Relaxed structures: Rh6In3B2Sn2

One point defect at a time was put into Rh6In3B2Sn2: Rh vacancy; Sn-on-In antisite; In-on-Sn antisite. The perfect cell has 26 atoms. Its lattice was held, and the atoms relaxed.

A neutral Rh vacancy in Rh6In3B2Sn2 (P-62m), 26-atom cell, relaxed in r2SCAN:
25
Lattice="6.5641 0 0 -3.282 5.6847 0 0 0 11.2445" pbc="T T T"
In 3.81 0 0.044
In 1.349 2.238 0.05
In -1.933 3.447 0.05
Rh 5.727 1.408 1.428
Rh 2.445 4.277 1.428
B 0.025 0 2.761
Sn 3.309 1.944 2.892
Sn 0.027 3.741 2.892
Rh 1.668 0 4.058
Rh -0.782 1.42 4.164
Rh 2.5 4.265 4.164
B 0.036 0 5.621
In 3.901 0 5.617
In 1.368 2.298 5.612
In -1.914 3.387 5.612
Rh 1.655 0 7.081
Rh -0.809 1.432 7.06
Rh 2.473 4.253 7.06
B 6.528 0 8.435
Sn 3.286 1.891 8.427
Sn 0.004 3.794 8.427
Rh 1.604 0 9.832
Rh 5.702 1.445 9.792
Rh 2.42 4.24 9.792
B 6.462 0 11.187

A neutral Rh vacancy in Rh6In3B2Sn2 (P-62m), 26-atom cell, relaxed in PBEsol:
25
Lattice="6.5394 0 0 -3.2697 5.6633 0 0 0 11.1678" pbc="T T T"
In 3.784 0 0.055
In 1.347 2.229 0.054
In -1.923 3.434 0.054
Rh 5.705 1.402 1.418
Rh 2.435 4.262 1.418
B 0.036 0 2.733
Sn 3.295 1.933 2.864
Sn 0.025 3.73 2.864
Rh 1.661 0 4.034
Rh -0.777 1.411 4.133
Rh 2.493 4.252 4.133
B 0.035 0 5.58
In 3.883 0 5.577
In 1.365 2.293 5.571
In -1.905 3.37 5.571
Rh 1.645 0 7.031
Rh -0.806 1.426 7.012
Rh 2.464 4.238 7.012
B 6.499 0 8.379
Sn 3.272 1.885 8.374
Sn 0.002 3.779 8.374
Rh 5.679 1.438 9.73
Rh 2.41 4.226 9.73
Rh 1.596 0 9.759
B 6.448 0 11.117

A neutral Sn-on-In antisite in Rh6In3B2Sn2 (P-62m), 26-atom cell, relaxed in r2SCAN:
{"group": "Amm2", "cell": {"a": 11.245, "b": 11.369, "c": 6.564}, "sites": [["B", "2a", 0, 0, 0.0028], ["B", "2b", 0.5, 0, 0.0012], ["B", "4c", 0.2499, 0, 0.0019], ["In", "2b", 0.5, 0, 0.595], ["In", "4d", 0, 0.2044, 0.1982], ["In", "4e", 0.5, 0.2031, 0.2039], ["Rh", "4c", 0.1271, 0, 0.254], ["Rh", "4c", 0.3705, 0, 0.2531], ["Rh", "8f", 0.1284, 0.1244, 0.8708], ["Rh", "8f", 0.371, 0.1257, 0.8754], ["Sn", "2a", 0, 0, 0.5967], ["Sn", "8f", 0.2519, 0.1675, 0.4993]]}

A neutral Sn-on-In antisite in Rh6In3B2Sn2 (P-62m), 26-atom cell, relaxed in PBEsol:
{"group": "Amm2", "cell": {"a": 11.168, "b": 11.327, "c": 6.539}, "sites": [["B", "2a", 0, 0, 0.0027], ["B", "2b", 0.5, 0, 0.0012], ["B", "4c", 0.2499, 0, 0.0018], ["In", "2b", 0.5, 0, 0.5944], ["In", "4d", 0, 0.2046, 0.1988], ["In", "4e", 0.5, 0.2034, 0.2042], ["Rh", "4c", 0.1272, 0, 0.2536], ["Rh", "4c", 0.3706, 0, 0.2528], ["Rh", "8f", 0.1284, 0.1244, 0.8711], ["Rh", "8f", 0.371, 0.1256, 0.8755], ["Sn", "2a", 0, 0, 0.5955], ["Sn", "8f", 0.2518, 0.1675, 0.4994]]}

A neutral In-on-Sn antisite in Rh6In3B2Sn2 (P-62m), 26-atom cell, relaxed in r2SCAN:
{"group": "P-6", "cell": {"a": 6.564, "c": 11.245}, "sites": [["B", "1e", "2/3", "1/3", 0], ["B", "1f", "2/3", "1/3", 0.5], ["B", "2i", "2/3", "1/3", 0.25], ["In", "1a", 0, 0, 0], ["In", "6l", 0.0713, 0.7409, 0.2495], ["Rh", "6l", 0.4149, 0.0809, 0.3791], ["Rh", "6l", 0.4182, 0.0793, 0.1218], ["Sn", "1b", 0, 0, 0.5], ["Sn", "1c", "1/3", "2/3", 0], ["Sn", "1d", "1/3", "2/3", 0.5]]}

A neutral In-on-Sn antisite in Rh6In3B2Sn2 (P-62m), 26-atom cell, relaxed in PBEsol:
{"group": "P-6", "cell": {"a": 6.539, "c": 11.168}, "sites": [["B", "1e", "2/3", "1/3", 0], ["B", "1f", "2/3", "1/3", 0.5], ["B", "2i", "2/3", "1/3", 0.25], ["In", "1a", 0, 0, 0], ["In", "6l", 0.072, 0.7415, 0.2495], ["Rh", "6l", 0.4152, 0.0812, 0.3791], ["Rh", "6l", 0.4184, 0.0797, 0.1218], ["Sn", "1b", 0, 0, 0.5], ["Sn", "1c", "1/3", "2/3", 0], ["Sn", "1d", "1/3", "2/3", 0.5]]}
